Relaxed surfaces of LuPtPb (F-43m)

Miller indices refer to the conventional cell with roughly a = 6.5 Å. A slab's termination, or an adsorbate's site, needn't be the most stable one. Unless it was free, the lattice is the bulk crystal's, which may come from another functional.

A (111) slab (2 Lu, 2 Pb and 2 Pt atoms), relaxed in RPBE with the first 3 atoms held:
6
Lattice="4.7705 0 0 -2.3853 4.1314 0 0 0 21.0827" pbc="T T F"
Pb 0 2.754 6.308
Pt 2.385 1.377 7.344
Lu 0 0 8.318
Pb 2.385 1.377 10.255
Pt 0 0 11.206
Lu 0 2.754 12.001

A (111) slab with C added as an adsorbate (1 C, 6 Lu, 6 Pb and 6 Pt atoms), relaxed in RPBE with the first 9 atoms held:
19
Lattice="0 8.2628 0 -7.1558 4.1314 0 0 0 21.0827" pbc="T T F"
Lu -4.771 2.754 6.556
Lu 0 2.754 6.556
Lu -2.385 6.886 6.556
Pt 0 0 7.344
Pt -2.385 4.131 7.344
Pt -4.771 8.263 7.344
Pb -2.385 1.377 8.318
Pb -4.771 5.509 8.318
Pb 0 5.509 8.318
Lu -2.353 4.11 10.234
Lu -4.773 8.301 10.234
Lu -0.147 8.178 10.316
Pt -4.578 5.619 11.142
Pt -0.038 5.411 11.24
Pt -2.489 9.655 11.24
C -6.006 4.795 12.132
Pb -2.366 6.897 12.403
Pb -0.211 2.591 12.688
Pb -5.017 10.916 12.688

A (111) slab with C added as an adsorbate (1 C, 6 Lu, 6 Pb and 6 Pt atoms), relaxed in RPBE with the first 9 atoms held:
19
Lattice="0 8.2628 0 -7.1558 4.1314 0 0 0 21.0827" pbc="T T F"
Pb -4.771 2.754 6.308
Pb 0 2.754 6.308
Pb -2.385 6.886 6.308
Pt -2.385 1.377 7.344
Pt -4.771 5.509 7.344
Pt 0 5.509 7.344
Lu 0 0 8.318
Lu -2.385 4.131 8.318
Lu -4.771 8.263 8.318
Pb -2.523 1.457 10.105
Pb -4.82 5.341 10.396
Pb -7.035 9.766 10.396
Pt -0.146 0.085 11.217
Pt -2.353 4.183 11.242
Pt -4.799 8.209 11.242
Lu -0.13 2.748 12.193
Lu -2.445 7.001 12.193
C -1.505 0.869 12.687
Lu -3.431 1.981 12.853

A (111) slab with C added as an adsorbate (1 C, 6 Lu, 6 Pb and 6 Pt atoms), relaxed in RPBE with the first 9 atoms held:
19
Lattice="0 8.2628 0 -7.1558 4.1314 0 0 0 21.0827" pbc="T T F"
Pb -4.771 2.754 6.308
Pb 0 2.754 6.308
Pb -2.385 6.886 6.308
Pt -2.385 1.377 7.344
Pt -4.771 5.509 7.344
Pt 0 5.509 7.344
Lu 0 0 8.318
Lu -2.385 4.131 8.318
Lu -4.771 8.263 8.318
Pb 0 5.406 10.257
Pb -4.788 5.467 10.256
Pb -2.367 9.598 10.256
Pt 0 0.176 11.27
Pt -2.468 4.031 11.267
Pt -4.687 8.162 11.267
Lu 0 2.852 12.075
Lu -2.331 6.658 12.271
Lu -4.825 10.79 12.271
C 0 6.924 12.503

A (111) slab (6 Lu, 6 Pb and 6 Pt atoms), relaxed in RPBE with the first 9 atoms held:
18
Lattice="0 8.2628 0 -7.1558 4.1314 0 0 0 21.0827" pbc="T T F"
Lu -4.771 2.754 6.556
Lu 0 2.754 6.556
Lu -2.385 6.886 6.556
Pt 0 0 7.344
Pt -2.385 4.131 7.344
Pt -4.771 8.263 7.344
Pb -2.385 1.377 8.318
Pb -4.771 5.509 8.318
Pb 0 5.509 8.318
Lu 0 0 10.242
Lu -2.384 4.132 10.243
Lu -4.769 8.264 10.243
Pt -2.384 1.377 11.214
Pt -4.77 5.509 11.214
Pt -7.155 9.641 11.214
Pb -4.768 2.756 12.229
Pb -7.153 6.886 12.229
Pb -2.384 6.886 12.231

A (111) slab with CH3 added as an adsorbate (1 C, 3 H, 6 Lu, 6 Pb and 6 Pt atoms), relaxed in RPBE with the first 9 atoms held:
22
Lattice="0 8.2628 0 -7.1558 4.1314 0 0 0 21.0827" pbc="T T F"
Pb -4.771 2.754 6.308
Pb 0 2.754 6.308
Pb -2.385 6.886 6.308
Pt -2.385 1.377 7.344
Pt -4.771 5.509 7.344
Pt 0 5.509 7.344
Lu 0 0 8.318
Lu -2.385 4.131 8.318
Lu -4.771 8.263 8.318
Pb -2.348 1.398 10.267
Pb -4.808 5.53 10.267
Pb 0 5.465 10.267
Pt -2.421 4.152 11.174
Pt 0 8.222 11.174
Pt -4.736 8.283 11.174
Lu -4.771 2.754 11.987
Lu -2.385 6.886 11.989
Lu -0.001 2.753 12.242
C 0 2.758 14.569
H -0.969 2.436 14.997
H -6.392 6.21 15
H -6.95 7.889 14.999

A (111) slab with CH3 added as an adsorbate (1 C, 3 H, 6 Lu, 6 Pb and 6 Pt atoms), relaxed in RPBE with the first 9 atoms held:
22
Lattice="0 8.2628 0 -7.1558 4.1314 0 0 0 21.0827" pbc="T T F"
Pb -4.771 2.754 6.308
Pb 0 2.754 6.308
Pb -2.385 6.886 6.308
Pt -2.385 1.377 7.344
Pt -4.771 5.509 7.344
Pt 0 5.509 7.344
Lu 0 0 8.318
Lu -2.385 4.131 8.318
Lu -4.771 8.263 8.318
Pb -2.346 1.36 10.226
Pb -4.815 5.484 10.246
Pb -7.151 9.683 10.226
Pt -2.381 4.122 11.192
Pt -4.777 8.272 11.192
Pt -7.114 4.156 11.436
Lu -4.716 2.739 11.986
Lu -7.142 6.943 11.986
Lu -2.416 6.869 11.954
C -0.738 7.847 13.545
H -0.809 6.767 13.82
H -1.711 8.326 13.813
H -0.035 8.256 14.281
